Relaxed structures from a DFT study of In on Si's site at the Frank partial of interstitial type in Si (Fd-3m)

They can include metastable forms and reference structures, such as a clean host or a free molecule. Learned potentials proposed many of the starting structures, and made any amorphous part.

The defect in the dipole's cell (InSi623, charge -1), relaxed in r2SCAN:
624
Lattice="20.0514 -20.3168 -0.0005 20.2121 20.3168 -0.0013 0 0 15.3992" pbc="T T T"
Si 25.356 -12.39 0.02
Si 18.642 -9.755 0.019
Si 14.108 -9.168 0.004
Si 20.895 -9.011 0.039
Si 14.129 -6.773 0.043
Si 25.555 6.783 0.041
Si 18.796 9.021 0.038
Si 25.564 9.175 0.002
Si 21.043 9.77 0.017
Si 14.337 12.401 0.02
Si 25.372 -10.046 0.059
Si 27.658 -9.517 0.103
Si 27.654 -7.134 0.119
Si 20.917 -6.659 0.08
Si 29.918 -6.552 0.131
Si 23.198 -5.972 0.1
Si 16.365 -5.895 0.068
Si 23.241 -3.595 0.14
Si 16.375 -3.512 0.118
Si 11.793 -2.807 0.12
Si 18.655 -2.737 0.129
Si 21.031 2.749 0.128
Si 27.893 2.825 0.119
Si 23.309 3.53 0.117
Si 16.448 3.609 0.14
Si 23.322 5.91 0.066
Si 16.492 5.984 0.1
Si 9.777 6.564 0.131
Si 18.771 6.671 0.078
Si 12.041 7.147 0.119
Si 12.046 9.529 0.102
Si 14.327 10.058 0.058
Si 29.936 -4.154 0.176
Si 25.527 -2.885 0.167
Si 18.706 -0.365 0.192
Si 20.982 0.378 0.192
Si 14.159 2.908 0.167
Si 9.758 4.168 0.176
Si 25.518 -0.463 0.279
Si 14.167 0.493 0.279
Si 11.91 -0.288 0.425
Si 27.777 0.307 0.424
Si 8.304 -1.34 1.473
Si 31.393 1.351 1.471
Si 6.016 -1.137 1.597
Si 33.68 1.147 1.596
Si 19.749 -19.156 1.744
Si 35.848 -1.946 1.736
Si 33.739 -1.114 1.652
Si 5.956 1.124 1.655
Si 3.848 1.956 1.738
Si 37.817 1.979 1.73
Si 22.092 18.346 1.73
Si 19.944 19.152 1.746
Si 17.563 -15.996 1.835
Si 6.386 -4.771 1.84
Si 8.503 -3.636 1.84
Si 31.19 3.648 1.837
Si 33.308 4.781 1.838
Si 22.132 16.005 1.834
Si 24.12 -16.06 1.868
Si 19.758 -15.204 1.854
Si 13.079 -13.209 1.866
Si 26.442 -13.25 1.943
Si 19.749 -12.87 1.902
Si 15.262 -12.231 1.888
Si 21.986 -12.143 1.922
Si 15.265 -9.873 1.926
Si 10.782 -9.579 1.881
Si 17.501 -9.021 1.93
Si 10.848 -7.198 1.885
Si 33.332 -4.73 1.895
Si 35.627 -4.246 1.867
Si 6.364 4.741 1.896
Si 28.833 7.207 1.885
Si 22.188 9.029 1.946
Si 28.867 9.586 1.884
Si 24.414 9.886 1.926
Si 17.705 12.154 1.919
Si 24.428 12.243 1.886
Si 19.939 12.882 1.897
Si 26.61 13.22 1.866
Si 13.253 13.261 1.943
Si 19.938 15.212 1.853
Si 28.752 -10.437 2.025
Si 22.005 -9.806 1.967
Si 24.285 -9.182 1.986
Si 31.002 -7.488 2.04
Si 24.306 -6.818 2.023
Si 17.51 -6.655 1.99
Si 26.586 -6.199 2.047
Si 12.97 -6.03 1.969
Si 19.776 -5.883 2.009
Si 12.961 -3.59 2.032
Si 19.808 -3.519 2.05
Si 15.216 -2.714 2.041
Si 24.464 2.748 2.049
Si 19.879 3.531 2.049
Si 26.724 3.607 2.033
Si 19.912 5.893 2.007
Si 26.713 6.044 1.969
Si 13.106 6.214 2.048
Si 22.173 6.668 1.987
Si 15.386 6.83 2.022
Si 8.695 7.501 2.04
Si 15.411 9.193 1.986
Si 17.685 9.82 1.961
Si 10.963 10.449 2.027
Si 26.623 -3.791 2.083
Si 28.901 -3.146 2.136
Si 22.097 -2.788 2.069
Si 22.122 -0.411 2.125
Si 17.567 0.426 2.124
Si 17.591 2.801 2.067
Si 10.791 3.161 2.136
Si 13.068 3.809 2.084
Si 15.296 -0.324 2.171
Si 24.388 0.352 2.177
Si 28.815 -0.707 2.424
Si 10.876 0.724 2.425
Si 8.827 -0.069 3.335
Si 30.865 0.08 3.333
Si 5.042 -1.932 3.545
Si 34.656 1.938 3.543
Si 32.537 -1.587 3.569
Si 2.888 -1.165 3.646
Si 36.811 1.168 3.644
Si 7.155 1.596 3.576
Si 20.767 -18.36 3.67
Si 36.847 -1.145 3.66
Si 2.853 1.146 3.661
Si 18.933 18.352 3.677
Si 20.84 -16.025 3.761
Si 23.049 -15.262 3.794
Si 16.468 -15.228 3.767
Si 16.43 -12.906 3.809
Si 23.075 -12.945 3.846
Si 18.642 -12.094 3.834
Si 11.924 -10.236 3.801
Si 18.631 -9.748 3.842
Si 14.073 -9.169 3.838
Si 9.704 -6.544 3.803
Si 5.184 -4.22 3.756
Si 9.727 -4.153 3.788
Si 32.248 -3.872 3.816
Si 7.444 3.883 3.819
Si 29.963 4.163 3.784
Si 34.512 4.228 3.754
Si 29.984 6.554 3.799
Si 32.117 7.716 3.793
Si 27.733 10.244 3.816
Si 21.049 12.11 3.825
Si 27.782 12.609 3.794
Si 23.262 12.918 3.808
Si 16.615 12.959 3.84
Si 23.227 15.239 3.765
Si 16.645 15.272 3.795
Si 18.861 16.01 3.773
Si 25.358 -12.39 3.868
Si 25.4 -10.046 3.895
Si 27.676 -9.517 3.943
Si 20.891 -9.011 3.899
Si 14.128 -6.771 3.888
Si 20.918 -6.659 3.931
Si 16.355 -5.861 3.905
Si 23.324 5.911 3.916
Si 16.492 5.982 3.95
Si 18.771 6.67 3.929
Si 25.558 6.785 3.891
Si 18.796 9.02 3.889
Si 25.573 9.177 3.852
Si 21.043 9.769 3.868
Si 14.323 10.059 3.908
Si 14.336 12.402 3.87
Si 27.657 -7.133 3.968
Si 29.919 -6.55 3.98
Si 23.199 -5.971 3.952
Si 29.937 -4.154 4.025
Si 23.242 -3.594 3.991
Si 16.369 -3.492 3.952
Si 25.528 -2.883 4.018
Si 11.797 -2.811 3.97
Si 18.656 -2.735 3.978
Si 18.707 -0.364 4.041
Si 20.983 0.38 4.042
Si 21.033 2.751 3.977
Si 27.893 2.825 3.968
Si 14.162 2.9 4.018
Si 23.311 3.531 3.967
Si 16.448 3.606 3.99
Si 9.756 4.169 4.026
Si 9.776 6.566 3.981
Si 12.039 7.149 3.969
Si 12.039 9.53 3.952
Si 25.518 -0.461 4.129
Si 14.171 0.479 4.13
Si 11.912 -0.292 4.274
Si 27.778 0.308 4.274
Si 8.303 -1.34 5.323
Si 31.391 1.351 5.32
Si 6.016 -1.137 5.447
Si 33.677 1.139 5.441
Si 33.737 -1.12 5.499
Si 5.955 1.124 5.505
Si 19.751 -19.149 5.597
Si 35.848 -1.946 5.586
Si 3.845 1.955 5.588
Si 37.815 1.978 5.579
Si 22.092 18.346 5.581
Si 19.945 19.157 5.597
Si 24.117 -16.061 5.718
Si 17.563 -15.997 5.686
Si 19.77 -15.229 5.682
Si 13.084 -13.207 5.714
Si 19.758 -12.911 5.74
Si 15.266 -12.227 5.739
Si 15.236 -9.864 5.743
Si 10.802 -9.58 5.74
Si 17.413 -8.969 5.672
Si 10.853 -7.199 5.737
Si 6.387 -4.772 5.69
Si 33.331 -4.73 5.745
Si 35.626 -4.246 5.717
Si 8.505 -3.637 5.69
Si 31.189 3.648 5.685
Si 6.361 4.742 5.747
Si 33.305 4.781 5.686
Si 28.837 7.208 5.736
Si 28.881 9.588 5.74
Si 24.429 12.243 5.736
Si 19.939 12.883 5.746
Si 26.612 13.219 5.715
Si 19.937 15.213 5.702
Si 22.132 16.005 5.684
Si 26.442 -13.248 5.794
Si 21.983 -12.137 5.773
Si 22.057 -9.797 5.802
Si 24.32 -9.182 5.814
Si 17.494 -6.637 5.807
Si 12.975 -6.033 5.819
Si 26.716 6.045 5.819
Si 22.174 6.668 5.837
Si 22.191 9.029 5.796
Si 15.409 9.193 5.835
Si 17.683 9.819 5.811
Si 24.418 9.886 5.774
Si 17.705 12.154 5.768
Si 13.252 13.262 5.794
Si 28.744 -10.435 5.88
Si 31 -7.487 5.891
Si 24.312 -6.814 5.873
Si 26.59 -6.194 5.896
Si 19.775 -5.891 5.862
Si 26.628 -3.785 5.932
Si 12.965 -3.595 5.884
Si 19.809 -3.525 5.899
Si 22.099 -2.785 5.919
Si 15.225 -2.732 5.899
Si 24.466 2.75 5.899
Si 17.592 2.799 5.918
Si 19.88 3.529 5.899
Si 26.727 3.609 5.883
Si 13.068 3.806 5.933
Si 19.912 5.893 5.857
Si 13.105 6.213 5.897
Si 15.385 6.83 5.871
Si 8.693 7.501 5.891
Si 10.957 10.45 5.881
Si 28.905 -3.142 5.985
Si 22.123 -0.409 5.973
Si 15.3 -0.337 6.027
Si 17.567 0.422 5.975
Si 24.39 0.355 6.027
Si 10.79 3.16 5.986
Si 28.817 -0.703 6.274
Si 10.877 0.722 6.274
Si 8.828 -0.069 7.184
Si 30.868 0.082 7.184
Si 5.04 -1.929 7.394
Si 32.539 -1.585 7.422
Si 7.155 1.596 7.425
Si 34.648 1.921 7.391
Si 20.763 -18.346 7.528
Si 2.885 -1.161 7.496
Si 36.847 -1.144 7.51
Si 2.848 1.151 7.512
Si 36.81 1.169 7.494
Si 18.933 18.352 7.527
Si 20.831 -16.004 7.624
Si 16.442 -15.253 7.615
Si 23.047 -15.261 7.646
Si 5.184 -4.219 7.605
Si 9.728 -4.154 7.637
Si 29.968 4.167 7.635
Si 34.495 4.204 7.603
Si 32.124 7.718 7.644
Si 27.783 12.609 7.644
Si 23.227 15.239 7.614
Si 16.645 15.272 7.645
Si 18.861 16.011 7.623
Si 16.422 -12.944 7.656
Si 23.078 -12.946 7.691
Si 25.357 -12.388 7.72
Si 18.642 -12.24 7.669
Si 11.956 -10.233 7.666
In 18.659 -9.729 7.722
Si 14.118 -9.166 7.703
Si 21.062 -8.953 7.742
Si 14.131 -6.774 7.742
Si 9.706 -6.545 7.652
Si 32.249 -3.871 7.668
Si 7.444 3.883 7.669
Si 29.989 6.557 7.651
Si 25.559 6.785 7.741
Si 18.796 9.02 7.738
Si 25.575 9.177 7.701
Si 21.043 9.769 7.717
Si 27.734 10.244 7.665
Si 21.05 12.11 7.674
Si 14.336 12.402 7.719
Si 23.262 12.917 7.657
Si 16.615 12.959 7.69
Si 25.379 -10.044 7.758
Si 27.662 -9.516 7.802
Si 27.654 -7.132 7.819
Si 20.963 -6.629 7.78
Si 29.918 -6.55 7.831
Si 16.368 -5.906 7.767
Si 23.222 -5.931 7.801
Si 23.265 -3.566 7.84
Si 16.378 -3.524 7.817
Si 11.799 -2.813 7.819
Si 18.657 -2.742 7.828
Si 21.033 2.749 7.828
Si 27.899 2.831 7.818
Si 23.311 3.531 7.817
Si 16.448 3.606 7.839
Si 23.325 5.911 7.766
Si 16.492 5.981 7.799
Si 9.775 6.566 7.831
Si 18.771 6.67 7.778
Si 12.039 7.148 7.819
Si 12.038 9.53 7.802
Si 14.322 10.059 7.758
Si 29.937 -4.153 7.876
Si 25.544 -2.863 7.867
Si 18.707 -0.369 7.892
Si 20.983 0.377 7.892
Si 14.162 2.899 7.867
Si 9.755 4.168 7.876
Si 25.529 -0.448 7.979
Si 14.172 0.478 7.979
Si 11.912 -0.293 8.124
Si 27.786 0.318 8.124
Si 8.303 -1.341 9.172
Si 31.393 1.352 9.172
Si 6.016 -1.137 9.297
Si 33.679 1.139 9.299
Si 19.751 -19.15 9.449
Si 35.849 -1.947 9.436
Si 33.737 -1.12 9.355
Si 5.955 1.124 9.355
Si 3.846 1.955 9.438
Si 37.815 1.978 9.43
Si 22.092 18.346 9.43
Si 19.945 19.156 9.447
Si 17.564 -15.997 9.532
Si 6.387 -4.772 9.539
Si 8.505 -3.637 9.539
Si 31.188 3.649 9.539
Si 33.305 4.781 9.538
Si 22.132 16.005 9.533
Si 24.117 -16.061 9.568
Si 19.771 -15.228 9.574
Si 13.084 -13.206 9.567
Si 26.442 -13.248 9.644
Si 19.756 -12.908 9.597
Si 15.267 -12.225 9.583
Si 21.982 -12.136 9.614
Si 10.802 -9.579 9.59
Si 10.853 -7.199 9.587
Si 33.331 -4.729 9.596
Si 35.627 -4.246 9.567
Si 6.361 4.742 9.597
Si 28.837 7.208 9.585
Si 22.191 9.029 9.644
Si 28.881 9.588 9.589
Si 24.418 9.886 9.623
Si 17.705 12.154 9.618
Si 24.429 12.243 9.585
Si 19.939 12.883 9.595
Si 26.613 13.219 9.564
Si 13.252 13.262 9.644
Si 19.937 15.213 9.552
Si 28.744 -10.435 9.731
Si 15.238 -9.862 9.657
Si 22.058 -9.797 9.672
Si 24.321 -9.182 9.708
Si 31 -7.487 9.74
Si 24.312 -6.813 9.721
Si 17.493 -6.63 9.722
Si 26.59 -6.194 9.748
Si 12.975 -6.033 9.671
Si 19.776 -5.889 9.704
Si 12.965 -3.595 9.735
Si 19.81 -3.524 9.749
Si 15.225 -2.733 9.749
Si 24.466 2.75 9.749
Si 19.88 3.529 9.748
Si 26.727 3.609 9.733
Si 19.912 5.893 9.706
Si 26.716 6.046 9.669
Si 13.105 6.212 9.746
Si 22.174 6.668 9.686
Si 15.385 6.829 9.72
Si 8.693 7.501 9.741
Si 15.408 9.193 9.684
Si 17.683 9.819 9.66
Si 10.957 10.45 9.731
Si 17.414 -8.962 9.772
Si 26.628 -3.785 9.782
Si 28.905 -3.142 9.836
Si 22.1 -2.784 9.767
Si 22.124 -0.409 9.825
Si 17.568 0.422 9.824
Si 17.592 2.799 9.767
Si 10.79 3.16 9.835
Si 13.068 3.805 9.782
Si 15.3 -0.338 9.876
Si 24.391 0.355 9.876
Si 28.818 -0.703 10.124
Si 10.877 0.722 10.123
Si 8.828 -0.069 11.034
Si 30.868 0.082 11.035
Si 5.042 -1.932 11.244
Si 34.657 1.939 11.242
Si 32.538 -1.587 11.275
Si 2.888 -1.165 11.346
Si 36.812 1.168 11.344
Si 7.156 1.596 11.275
Si 20.767 -18.361 11.385
Si 36.847 -1.144 11.361
Si 2.853 1.146 11.363
Si 18.933 18.352 11.377
Si 20.841 -16.026 11.487
Si 23.05 -15.262 11.497
Si 16.468 -15.228 11.463
Si 16.431 -12.905 11.505
Si 23.074 -12.945 11.534
Si 18.642 -12.093 11.513
Si 11.925 -10.236 11.531
Si 9.704 -6.545 11.502
Si 5.184 -4.221 11.455
Si 9.727 -4.153 11.487
Si 32.249 -3.872 11.519
Si 7.444 3.882 11.518
Si 29.963 4.163 11.487
Si 34.512 4.228 11.452
Si 29.984 6.554 11.502
Si 32.117 7.716 11.494
Si 27.733 10.244 11.515
Si 21.049 12.11 11.524
Si 27.782 12.609 11.494
Si 23.262 12.917 11.506
Si 16.615 12.959 11.54
Si 23.227 15.239 11.464
Si 16.645 15.272 11.495
Si 18.861 16.01 11.472
Si 25.357 -12.39 11.57
Si 25.399 -10.046 11.621
Si 18.63 -9.747 11.595
Si 14.073 -9.168 11.568
Si 20.891 -9.009 11.58
Si 14.127 -6.77 11.597
Si 20.919 -6.658 11.628
Si 23.199 -5.97 11.648
Si 16.354 -5.86 11.633
Si 23.324 5.911 11.615
Si 16.492 5.982 11.648
Si 18.771 6.67 11.627
Si 25.558 6.785 11.59
Si 18.795 9.02 11.587
Si 25.573 9.177 11.551
Si 21.042 9.769 11.565
Si 14.322 10.059 11.608
Si 14.336 12.402 11.569
Si 27.676 -9.517 11.661
Si 27.657 -7.133 11.67
Si 29.919 -6.55 11.682
Si 29.937 -4.153 11.726
Si 23.243 -3.593 11.689
Si 16.369 -3.492 11.684
Si 25.529 -2.883 11.717
Si 11.797 -2.811 11.669
Si 18.657 -2.735 11.678
Si 18.708 -0.364 11.742
Si 20.983 0.38 11.742
Si 21.033 2.751 11.678
Si 27.893 2.826 11.669
Si 14.162 2.899 11.716
Si 23.311 3.531 11.667
Si 16.448 3.606 11.688
Si 9.756 4.168 11.725
Si 9.776 6.566 11.681
Si 12.039 7.149 11.668
Si 12.039 9.53 11.652
Si 25.519 -0.461 11.829
Si 14.172 0.479 11.828
Si 11.912 -0.293 11.973
Si 27.779 0.309 11.974
Si 8.303 -1.34 13.021
Si 31.394 1.352 13.022
Si 6.016 -1.137 13.147
Si 33.681 1.147 13.145
Si 33.739 -1.114 13.203
Si 5.956 1.124 13.205
Si 19.749 -19.156 13.302
Si 35.848 -1.946 13.286
Si 3.848 1.956 13.288
Si 37.817 1.979 13.279
Si 22.092 18.346 13.281
Si 19.943 19.151 13.3
Si 24.12 -16.06 13.419
Si 17.563 -15.996 13.383
Si 19.758 -15.204 13.401
Si 13.079 -13.208 13.415
Si 19.749 -12.87 13.438
Si 15.263 -12.231 13.435
Si 10.782 -9.579 13.449
Si 10.848 -7.198 13.439
Si 6.386 -4.771 13.389
Si 33.332 -4.73 13.446
Si 35.627 -4.246 13.417
Si 8.503 -3.636 13.388
Si 31.19 3.649 13.387
Si 6.364 4.741 13.448
Si 33.308 4.782 13.387
Si 28.833 7.207 13.436
Si 28.867 9.586 13.445
Si 24.428 12.243 13.435
Si 19.939 12.882 13.445
Si 26.61 13.22 13.414
Si 19.938 15.212 13.402
Si 22.132 16.004 13.384
Si 26.442 -13.25 13.494
Si 21.986 -12.142 13.465
Si 15.265 -9.872 13.474
Si 22.005 -9.805 13.505
Si 24.285 -9.182 13.534
Si 17.5 -9.02 13.514
Si 17.511 -6.654 13.538
Si 12.97 -6.03 13.522
Si 26.713 6.044 13.519
Si 22.173 6.668 13.536
Si 22.188 9.029 13.494
Si 15.411 9.193 13.533
Si 17.685 9.819 13.509
Si 24.414 9.886 13.471
Si 17.705 12.154 13.467
Si 13.253 13.261 13.494
Si 28.751 -10.437 13.586
Si 31.002 -7.487 13.591
Si 24.306 -6.817 13.571
Si 26.586 -6.199 13.597
Si 19.776 -5.882 13.556
Si 26.623 -3.79 13.632
Si 12.961 -3.59 13.587
Si 19.808 -3.518 13.599
Si 22.097 -2.788 13.617
Si 15.217 -2.715 13.608
Si 24.464 2.748 13.599
Si 17.592 2.801 13.617
Si 19.879 3.531 13.598
Si 26.724 3.607 13.584
Si 13.067 3.808 13.63
Si 19.911 5.894 13.556
Si 13.106 6.214 13.595
Si 15.386 6.83 13.57
Si 8.694 7.501 13.591
Si 10.963 10.449 13.584
Si 28.901 -3.145 13.686
Si 22.122 -0.411 13.674
Si 15.296 -0.325 13.732
Si 17.567 0.426 13.674
Si 24.388 0.352 13.726
Si 10.79 3.161 13.684
Si 28.816 -0.706 13.974
Si 10.876 0.723 13.972
Si 8.828 -0.07 14.883
Si 30.867 0.081 14.883
Si 5.039 -1.929 15.094
Si 32.539 -1.585 15.122
Si 7.157 1.595 15.125
Si 34.657 1.94 15.093
Si 20.762 -18.344 15.227
Si 2.885 -1.16 15.196
Si 36.847 -1.144 15.21
Si 2.848 1.153 15.212
Si 36.812 1.17 15.194
Si 18.931 18.347 15.227
Si 20.83 -16 15.323
Si 23.048 -15.261 15.345
Si 16.469 -15.228 15.314
Si 5.183 -4.218 15.305
Si 9.724 -4.151 15.337
Si 29.965 4.163 15.335
Si 34.512 4.229 15.303
Si 32.119 7.716 15.344
Si 27.777 12.609 15.344
Si 23.227 15.238 15.314
Si 16.645 15.271 15.345
Si 18.861 16.007 15.322
Si 16.43 -12.905 15.357
Si 23.075 -12.946 15.39
Si 18.644 -12.098 15.374
Si 11.944 -10.235 15.366
Si 9.699 -6.542 15.352
Si 32.248 -3.87 15.367
Si 7.447 3.881 15.368
Si 29.984 6.554 15.35
Si 27.717 10.244 15.365
Si 21.05 12.11 15.374
Si 23.262 12.917 15.356
Si 16.616 12.958 15.39
